Relaxed crystal structures

Sr2Rh (I4/mcm), relaxed in r2SCAN:
{"group": "I4/mcm", "cell": {"a": 7.453, "c": 6.687}, "sites": [["Sr", "8h", 0.1902, 0.6902, 0], ["Rh", "4a", 0, 0, 0.25]]}

Sr2Rh (I4/m), relaxed in r2SCAN:
{"group": "I4/m", "cell": {"a": 7.541, "c": 6.693}, "sites": [["Sr", "8h", 0.1998, 0.6791, 0], ["Rh", "4e", 0, 0, 0.199]]}

Sr2La (P4/nmm), relaxed in r2SCAN:
{"group": "P4/nmm", "origin": 2, "cell": {"a": 4.089, "c": 17.951}, "sites": [["La", "2c", 0.25, 0.25, 0.0654], ["Sr", "2c", 0.25, 0.25, 0.7728], ["Sr", "2c", 0.25, 0.25, 0.41]]}

Sr2Al (C2/m), relaxed in r2SCAN:
{"group": "C2/m", "cell": {"a": 17.116, "b": 4.516, "c": 6.705, "beta": 101.85}, "sites": [["Sr", "4i", 0.0835, 0, 0.2918], ["Sr", "4i", 0.3417, 0, 0.1731], ["Al", "4i", 0.2653, 0, 0.6116]]}

Sr2Ir (Fm-3m), relaxed in r2SCAN:
{"group": "Fm-3m", "cell": {"a": 7.212}, "sites": [["Sr", "8c", 0.25, 0.25, 0.25], ["Ir", "4a", 0, 0, 0]]}

Sr2La (P4/nmm), relaxed in revTPSS:
{"group": "P4/nmm", "origin": 2, "cell": {"a": 4.01, "c": 17.566}, "sites": [["La", "2c", 0.25, 0.25, 0.0642], ["Sr", "2c", 0.25, 0.25, 0.7729], ["Sr", "2c", 0.25, 0.25, 0.4094]]}

Sr2Tl (P-62m), relaxed in r2SCAN:
{"group": "P-62m", "cell": {"a": 9.11, "c": 5.05}, "sites": [["Sr", "3f", 0.2561, 0, 0], ["Sr", "3g", 0.5921, 0, 0.5], ["Tl", "2c", "1/3", "2/3", 0], ["Tl", "1b", 0, 0, 0.5]]}

Sr2Hg (Pnma), relaxed in r2SCAN:
{"group": "Pnma", "cell": {"a": 8.427, "b": 5.254, "c": 10.396}, "sites": [["Sr", "4c", 0.0227, 0.25, 0.17], ["Sr", "4c", 0.1471, 0.25, 0.5731], ["Hg", "4c", 0.2488, 0.25, 0.8852]]}

Sr2Pt (I4/mcm), relaxed in r2SCAN:
{"group": "I4/mcm", "cell": {"a": 7.351, "c": 7.211}, "sites": [["Sr", "8h", 0.1979, 0.6979, 0], ["Pt", "4a", 0, 0, 0.25]]}
